Fr4OCl2 (I4/mmm)

The starting structure is a guess, made by putting other elements into a structure that a learned potential had relaxed, and scaling its cell.

We optimised the atoms and lattice with plane-wave HSE06 in our DFT code, keeping the symmetry. For comparison we relaxed it with r2SCAN (our DFT code), the machine-learned potential PET-MAD-S 1.6 and r2SCAN+D4 (our DFT code).

Computing times, on virtual CPUs of a shared AMD EPYC server
Method | k-points | One run
HSE06 (our DFT code) | 4×4×4 | 43 s on 4 CPUs
HSE06 (VASP) | 3×3×3 | not given
r2SCAN (our DFT code) | 4×4×4 | 37 s on 1 CPU
r2SCAN+D4 (our DFT code) | 4×4×4 | 26 s on 1 CPU
HISS (our DFT code) | 3×3×3 | 41 s on 2 CPUs
PET-MAD-S 1.6 | n/a | under 1 s on 1 CPU
One run is the wall time to compute the 7-atom cell from scratch, at fixed geometry with those k-points, plus any analysis of its bands, orbitals and charges, which differs between methods. Semilocal runs correct the energies, forces and stresses of HSE06 (VASP) and HISS (our DFT code) for a coarse k-mesh, and a single run's time leaves them out.

The crystal is tetragonal (I4/mmm). Its primitive cell in fractional coordinates:
a, b, c = 5.916, 5.916, 9.851 Å; α, β, γ = 72.53°, 72.53°, 90°
O 0 0 0
Cl 0.6354 0.6354 0.7292
Cl 0.3646 0.3646 0.2708
Fr 0 0.5 0
Fr 0.5 0 0
Fr 0.8418 0.8418 0.3163
Fr 0.1582 0.1582 0.6837

Property | HSE06 | r2SCAN | PET-MAD-S 1.6 | r2SCAN+D4
Band gap (eV) | 1.26 | 0.48 | n/a | 0.45
Formation energy (eV/atom) | −1.447 | −1.631 | n/a | −1.671
Volume per atom (Å³) | 44.59 | 43.99 | 42.00 | 43.30
Bulk modulus (GPa) | n/a | n/a | 19 | n/a
Harmonic-mean electron mass (m_e) | n/a | 0.367 | n/a | 0.365
Highest TO phonon at Γ (cm⁻¹) | n/a | n/a | 173 | n/a

In HSE06 the gap is direct; the valence edge is mainly O p; the conduction edge is mainly Fr s and Cl s. The hybrid HISS in our DFT code disagrees on the band gap, giving 1.73 eV.

At 0 K, PBEsol in our DFT code finds it unstable, with imaginary vibration at the zone centre (down to 27i cm⁻¹).